Relaxed structures: Ge0.875Sn0.125/Si0.875Ge0.0625Sn0.0625 on Ge0.9Sn0.1(001)

Each layer is strained to the substrate's lattice, and an alloy is one quasirandom cell.

Bulk Si0.875Ge0.0625Sn0.0625, strained in its (001) plane (2 Ge, 28 Si and 2 Sn atoms), relaxed in r2SCAN+rVV10:
32
Lattice="8.1162 0 0 0 8.1162 0 0 0 10.6702" pbc="T T T"
Si 0.139 4.041 0.604
Si 3.919 4.067 0.626
Si 0.031 0.011 0.699
Si 4.028 8.103 0.721
Si 2.026 0.016 2.036
Si 2.025 4.04 2.033
Sn 6.091 4.065 2.002
Si 6.09 8.109 2.014
Si 2.029 2.02 3.332
Si 2.025 6.096 3.342
Si 6.087 1.914 3.419
Si 6.09 6.202 3.432
Si 0.037 2.007 4.661
Si 4.021 2.007 4.662
Si 0.015 6.112 4.691
Si 4.043 6.112 4.692
Si 0.036 4.043 5.949
Si 0.035 0.018 5.997
Si 4.024 0.023 6.003
Si 4.022 4.039 5.955
Si 6.092 0.112 7.244
Ge 6.091 3.948 7.24
Si 2.025 0.003 7.328
Si 2.025 4.057 7.32
Si 2.004 2.01 8.619
Si 2.027 6.11 8.642
Si 6.114 2.007 8.663
Sn 6.086 6.108 8.695
Si 0.03 2.009 9.979
Ge 4.031 2.008 9.981
Si 0.143 6.103 10.071
Si 3.913 6.104 10.073

A superlattice of the two layers (45 Ge, 43 Si and 8 Sn atoms), relaxed in r2SCAN:
96
Lattice="8.1162 0 0 0 8.1162 0 0 0 33.3663" pbc="T T T"
Ge 4.08 4.059 0.699
Ge 8.092 4.082 0.672
Ge 0.024 8.082 0.743
Ge 4.038 8.108 0.769
Ge 2.014 4.081 2.06
Ge 6.102 4.071 2.142
Ge 2.017 8.088 2.176
Ge 6.104 8.093 2.151
Ge 1.947 2.066 3.447
Ge 6.177 2.026 3.526
Ge 2.04 6.041 3.564
Ge 6.081 6.08 3.601
Sn 4.018 2.047 4.985
Ge 0.049 2.051 4.971
Ge 0.023 6.06 4.975
Ge 4.039 6.052 5.032
Ge 0.106 8.106 6.339
Ge 0.025 4.066 6.432
Ge 3.938 8.036 6.458
Ge 4.046 4.117 6.552
Sn 6.116 0.053 7.848
Ge 6.129 4.026 7.861
Ge 1.999 4.089 7.944
Ge 1.985 8.079 7.93
Ge 1.947 2.027 9.308
Ge 6.186 2.131 9.373
Ge 2.009 6.084 9.428
Sn 6.092 6.009 9.506
Ge 0.024 2.057 10.848
Sn 4.051 2.054 10.854
Ge 0.103 6.071 10.949
Ge 3.948 6.068 10.968
Ge 0.009 0.007 12.278
Ge 0.05 4.061 12.337
Ge 4.013 4.121 12.445
Ge 4.053 8.057 12.386
Ge 1.995 0.001 13.728
Ge 6.125 8.09 13.749
Ge 1.995 4.066 13.841
Ge 6.124 4.092 13.753
Ge 1.945 1.988 15.142
Ge 6.181 2.033 15.123
Ge 2.001 6.139 15.199
Ge 6.115 6.091 15.222
Ge 0.014 2.002 16.63
Sn 4.056 2.006 16.632
Ge 4.041 6.126 16.613
Ge 0.017 6.115 16.651
Si 0.113 4.061 17.939
Si 3.934 4.168 18
Si 4.07 8.021 18.118
Si 8.109 8.112 18.053
Si 2.011 4.087 19.365
Sn 6.096 4.078 19.384
Si 2.019 8.092 19.37
Si 6.1 8.092 19.418
Si 2.031 2.023 20.643
Si 2.005 6.098 20.724
Si 6.082 1.916 20.792
Si 6.104 6.197 20.838
Si 0.046 2.007 22.012
Si 4.009 2.007 22.017
Si 0.019 6.111 22.092
Si 4.035 6.111 22.067
Si 0.043 4.035 23.326
Si 4.013 4.035 23.325
Si 0.039 0.027 23.373
Si 4.017 0.026 23.372
Si 6.089 0.116 24.617
Ge 6.089 3.942 24.612
Si 2.025 0.005 24.709
Si 2.025 4.053 24.701
Si 2.004 2.01 26
Si 6.112 2.004 26.043
Si 2.026 6.107 26.024
Sn 6.085 6.107 26.076
Si 0.032 2.008 27.359
Ge 4.028 2.008 27.36
Si 0.147 6.1 27.459
Si 3.907 6.102 27.461
Si 0.143 4.034 28.664
Si 3.915 4.059 28.684
Si 0.036 0.015 28.755
Si 4.021 8.109 28.775
Si 2.027 0.023 30.11
Si 2.027 4.026 30.102
Sn 6.089 4.057 30.059
Si 6.087 8.113 30.051
Si 2.029 2.019 31.445
Si 2.03 6.089 31.392
Si 6.087 1.899 31.475
Si 6.084 6.213 31.463
Si 0.007 6.113 32.704
Si 4.05 6.114 32.735
Si 0.002 1.995 32.756
Si 4.056 1.996 32.755
